Relaxed crystal structures

V3O4 (I4/mmm), relaxed in r2SCAN:
{"group": "I4/mmm", "cell": {"a": 4.098, "c": 8.127}, "sites": [["V", "2b", 0, 0, 0.5], ["V", "4d", 0, 0.5, 0.25], ["O", "4c", 0, 0.5, 0], ["O", "4e", 0, 0, 0.253]]}

V3O4 (I4132), relaxed in r2SCAN:
{"group": "I4_132", "cell": {"a": 8.327}, "sites": [["V", "24h", 0.125, 0.3624, 0.8876], ["O", "8b", 0.875, 0.875, 0.875], ["O", "24g", 0.125, 0.1358, 0.3858]]}

V3O4 (I-43m), relaxed in r2SCAN:
{"group": "I-43m", "cell": {"a": 8.371}, "sites": [["V", "24g", 0.3836, 0.3836, 0.1329], ["O", "8c", 0.3579, 0.3579, 0.3579], ["O", "24g", 0.1304, 0.1304, 0.3889]]}

VO (P-1), relaxed in SCAN:
{"group": "P-1", "cell": {"a": 4.077, "b": 5.015, "c": 5.147, "alpha": 83.69, "beta": 67.4, "gamma": 66.03}, "sites": [["V", "2i", 0.0963, 0.1032, 0.1828], ["V", "2i", 0.2951, 0.3301, 0.614], ["O", "2i", 0.1696, 0.7135, 0.4175], ["O", "2i", 0.3987, 0.9324, 0.7837]]}

V13O16 (Cm), relaxed in r2SCAN:
{"group": "Cm", "cell": {"a": 8.312, "b": 11.855, "c": 7.139, "beta": 125.05}, "sites": [["V", "2a", 0, 0, 0], ["V", "2a", 0.2443, 0, 0.5359], ["V", "2a", 0.5253, 0, 0.0544], ["V", "4b", 0.1326, 0.1305, 0.8077], ["V", "4b", 0.1388, 0.3658, 0.8004], ["V", "4b", 0.2451, 0.252, 0.5227], ["V", "4b", 0.3874, 0.1302, 0.2774], ["V", "4b", 0.3881, 0.3761, 0.3005], ["O", "2a", 0.0108, 0, 0.5497], ["O", "2a", 0.2685, 0, 0.0419], ["O", "2a", 0.4908, 0, 0.5421], ["O", "2a", 0.7694, 0, 0.0412], ["O", "4b", 0.0043, 0.25, 0.542], ["O", "4b", 0.1334, 0.115, 0.2823], ["O", "4b", 0.1354, 0.3783, 0.284], ["O", "4b", 0.2661, 0.2583, 0.0559], ["O", "4b", 0.3726, 0.3754, 0.7898], ["O", "4b", 0.3789, 0.1198, 0.7845]]}

V2O3 (Pbcn), relaxed in r2SCAN:
{"group": "Pbcn", "cell": {"a": 7.343, "b": 5.037, "c": 5.23}, "sites": [["V", "8d", 0.1092, 0.7516, 0.0329], ["O", "8d", 0.8459, 0.6091, 0.101], ["O", "4c", 0, 0.0525, 0.25]]}
